Relaxed point defects in Zr6As2O (C2/m)

Each is one defect in a periodic cell, named by the atoms that it adds and removes. Nearby atoms may have rearranged, and its site needn't be the most stable one. Unless it was free, the lattice is the bulk crystal's, which may come from another functional.

One interstitial F atom (As16FO8Zr48), relaxed in PBEsol with the lattice free:
73
Lattice="0.3082 -7.1363 -8.4878 -0.3082 -7.1363 8.4878 -11.0194 28.5452 8.4878" pbc="T T T"
O 0.305 -7.138 -8.45
Zr -3.73 3.578 -4.707
Zr -1.348 -5.337 -3.773
Zr -1.382 -1.779 -3.742
As -2.575 -3.566 -2.124
As -2.597 -0.001 -2.098
Zr -4.697 5.353 -2.139
Zr -1.444 -8.938 -0.388
Zr -1.444 -5.338 -0.388
Zr -1.436 -1.788 -0.375
Zr -1.436 1.785 -0.375
Zr -6.794 10.707 -0.363
O -0.015 -10.706 0.008
O -0.026 -7.138 -0.023
O -0.015 -3.57 0.008
O -5.37 5.347 0.007
O -5.37 8.922 0.007
Zr -3.946 -0.001 0.385
Zr -3.946 3.562 0.378
Zr -3.947 7.135 0.381
Zr -0.741 -7.138 2.04
As -2.841 -5.347 2.136
As -2.818 -1.785 2.127
As -2.818 1.782 2.127
As -2.841 5.344 2.136
As -8.143 14.271 2.113
As -8.165 17.836 2.139
Zr -0.689 -10.69 2.167
Zr -0.689 -3.585 2.167
Zr -0.679 -0.001 2.168
Zr -6.043 5.353 2.154
Zr -6.043 8.916 2.154
Zr -6.035 12.49 2.157
Zr -4.021 -0.001 3.781
Zr -4.038 3.555 3.781
Zr -4.044 7.135 3.786
Zr -9.358 16.049 3.757
Zr -9.393 19.606 3.788
F -0.169 -7.138 4.251
Zr -1.691 -5.36 4.746
Zr -1.656 -1.802 4.714
Zr -7.027 7.135 4.722
Zr -7.01 10.691 4.722
Zr -7.004 14.271 4.717
Zr -5.006 1.78 6.348
Zr -5.014 5.354 6.346
Zr -5.014 8.916 6.346
Zr -10.359 17.823 6.336
Zr -10.369 21.407 6.335
Zr -10.359 24.991 6.336
As -2.883 -3.573 6.364
As -2.863 -0.001 6.354
As -8.231 8.918 6.376
As -8.207 12.481 6.367
As -8.207 16.061 6.367
As -8.231 19.624 6.376
Zr -10.307 14.271 6.462
Zr -7.103 7.135 8.118
Zr -7.102 10.699 8.125
Zr -7.101 14.271 8.122
O -5.678 5.358 8.495
O -5.678 8.911 8.495
Zr -4.255 3.571 8.866
Zr -9.605 12.471 8.89
Zr -9.605 16.071 8.89
Zr -9.613 19.621 8.877
Zr -9.613 23.194 8.877
Zr -6.343 8.916 10.645
As -8.494 14.271 10.636
As -8.473 17.843 10.626
Zr -9.666 19.63 12.245
Zr -9.701 16.072 12.276
Zr -7.318 10.715 13.21
